Relaxed structures from a DFT study of interstitial H in MgO (Fm-3m)

They can include metastable forms, forms that only their symmetry keeps from distorting, and reference structures, such as a clean host or a free molecule. Many lattices were held, and may come from another functional. Learned potentials proposed many of the starting structures, and made any amorphous part.

A supercell with the defect (1 H, 80 Mg and 80 O atoms, net moment 1 μB), relaxed in HSE06:
161
Lattice="4.2038 8.4076 -8.4076 8.4076 8.4076 4.2038 8.4076 -8.4076 4.2038" pbc="T T T"
O 8.405 4.204 -6.305
Mg 4.207 6.309 -6.305
O 6.305 6.304 -6.306
Mg 6.308 8.403 -6.311
O 8.468 10.449 -4.266
O 8.406 2.102 -4.204
Mg 10.508 2.102 -4.206
O 2.115 4.204 -4.191
Mg 4.206 4.205 -4.199
O 6.306 4.204 -4.203
Mg 8.406 4.204 -4.205
O 10.506 4.203 -4.208
O 4.206 6.305 -4.203
Mg 6.305 6.305 -4.204
O 8.407 6.304 -4.205
Mg 10.512 6.303 -4.206
O 6.305 8.406 -4.206
Mg 8.417 8.393 -4.212
O 10.521 8.396 -4.205
Mg 10.524 10.502 -4.212
O 10.513 12.613 -4.205
Mg 6.306 0.001 -2.102
O 8.408 0.002 -2.103
Mg 10.513 0.003 -2.102
O 12.615 0.003 -2.103
O 2.103 2.101 -2.1
Mg 4.205 2.102 -2.1
O 6.307 2.102 -2.102
Mg 8.408 2.102 -2.103
O 10.508 2.102 -2.105
Mg 12.607 2.104 -2.109
O 14.714 2.102 -2.106
O 4.207 4.203 -2.098
Mg 6.307 4.204 -2.101
O 8.408 4.204 -2.103
Mg 10.507 4.205 -2.106
O 12.599 4.204 -2.115
Mg 14.706 4.211 -2.116
O 6.306 6.304 -2.101
Mg 8.408 6.305 -2.102
O 10.507 6.305 -2.103
Mg 12.61 6.307 -2.105
O 14.712 6.318 -2.114
Mg 6.299 8.394 -2.095
O 8.408 8.406 -2.101
Mg 10.513 8.403 -2.104
O 12.61 8.41 -2.102
Mg 14.711 8.41 -2.104
O 16.814 8.408 -2.1
Mg 8.434 10.486 -2.075
O 10.511 10.509 -2.1
Mg 12.612 10.509 -2.1
O 14.71 10.51 -2.099
Mg 16.811 10.509 -2.099
Mg 10.524 12.619 -2.092
O 12.613 12.612 -2.101
Mg 14.712 12.611 -2.101
O 14.651 4.267 -0.061
Mg 6.307 -2.097 0.003
O 8.409 -2.09 0.012
Mg 10.511 -2.101 0.002
Mg 0.001 0.001 -0.001
O 2.102 0 -0.002
Mg 4.205 -0.003 -0.003
O 6.307 0 -0.003
Mg 8.409 0.002 0.002
O 10.511 0.002 0
Mg 12.607 -0.005 0.002
Mg 2.102 2.101 -0.002
O 4.205 2.101 -0.002
Mg 6.311 2.101 -0.003
O 8.411 2.103 -0.004
Mg 10.509 2.102 -0.003
O 12.609 2.102 -0.003
Mg 14.688 2.075 -0.027
Mg 4.206 4.204 0
O 6.308 4.204 -0.001
Mg 8.41 4.204 -0.001
O 10.508 4.205 -0.002
Mg 12.596 4.211 -0.009
Mg 16.843 4.231 -0.029
Mg 6.306 6.303 0.003
O 8.408 6.304 0
Mg 10.507 6.309 -0.001
O 12.599 6.318 -0.001
Mg 14.703 6.319 -0.008
O 16.817 6.308 -0.001
Mg 18.923 6.311 0.003
Mg 8.405 8.403 0.006
O 10.506 8.411 0
Mg 12.608 8.41 0
O 14.712 8.409 0.001
Mg 16.815 8.408 0
O 18.918 8.409 0
Mg 10.514 10.512 0.006
O 12.612 10.51 0.002
Mg 14.712 10.509 0.001
H 15.766 3.155 1.047
Mg 6.303 -4.203 2.102
O 8.407 -4.204 2.103
Mg 10.513 -4.203 2.105
Mg 4.204 -2.105 2.098
O 6.306 -2.104 2.101
Mg 8.408 -2.099 2.103
O 10.509 -2.104 2.104
Mg 12.609 -2.104 2.104
O 4.205 -0.013 2.089
Mg 6.308 -0.001 2.1
O 8.41 0.002 2.103
Mg 10.507 -0.002 2.103
O 12.6 -0.012 2.103
Mg 4.212 2.095 2.087
O 6.319 2.101 2.089
Mg 8.411 2.102 2.099
O 10.508 2.103 2.101
Mg 12.598 2.094 2.109
O 4.206 4.204 2.099
Mg 6.312 4.202 2.097
O 8.41 4.204 2.101
Mg 10.508 4.205 2.101
O 12.607 4.206 2.103
Mg 14.686 4.229 2.127
O 6.306 6.303 2.105
Mg 8.408 6.305 2.103
O 10.508 6.306 2.102
Mg 12.606 6.311 2.099
O 14.712 6.308 2.103
Mg 16.823 6.319 2.109
O 18.93 6.318 2.103
O 8.408 8.407 2.104
Mg 10.509 8.408 2.102
O 12.611 8.409 2.102
O 14.652 2.043 2.161
O 16.877 4.264 2.164
O 8.407 -6.307 4.201
Mg 8.405 -4.203 4.2
O 10.51 -4.204 4.202
O 8.408 -2.103 4.201
Mg 10.509 -2.099 4.202
O 12.612 -2.104 4.205
Mg 8.409 -0.002 4.203
O 10.507 0.002 4.203
Mg 12.609 -0.001 4.205
O 14.712 -0.012 4.216
O 8.409 2.102 4.204
Mg 10.506 2.102 4.207
O 12.599 2.102 4.216
Mg 14.704 2.095 4.218
O 16.816 2.101 4.207
Mg 8.409 4.205 4.203
O 10.507 4.204 4.204
Mg 12.605 4.202 4.208
O 14.711 4.205 4.206
Mg 16.823 4.212 4.218
O 8.41 6.307 4.204
Mg 10.509 6.305 4.203
O 12.61 6.303 4.2
Mg 12.61 -2.097 6.301
Mg 14.713 -0.003 6.308
O 14.712 2.102 6.307
Mg 16.815 2.101 6.307
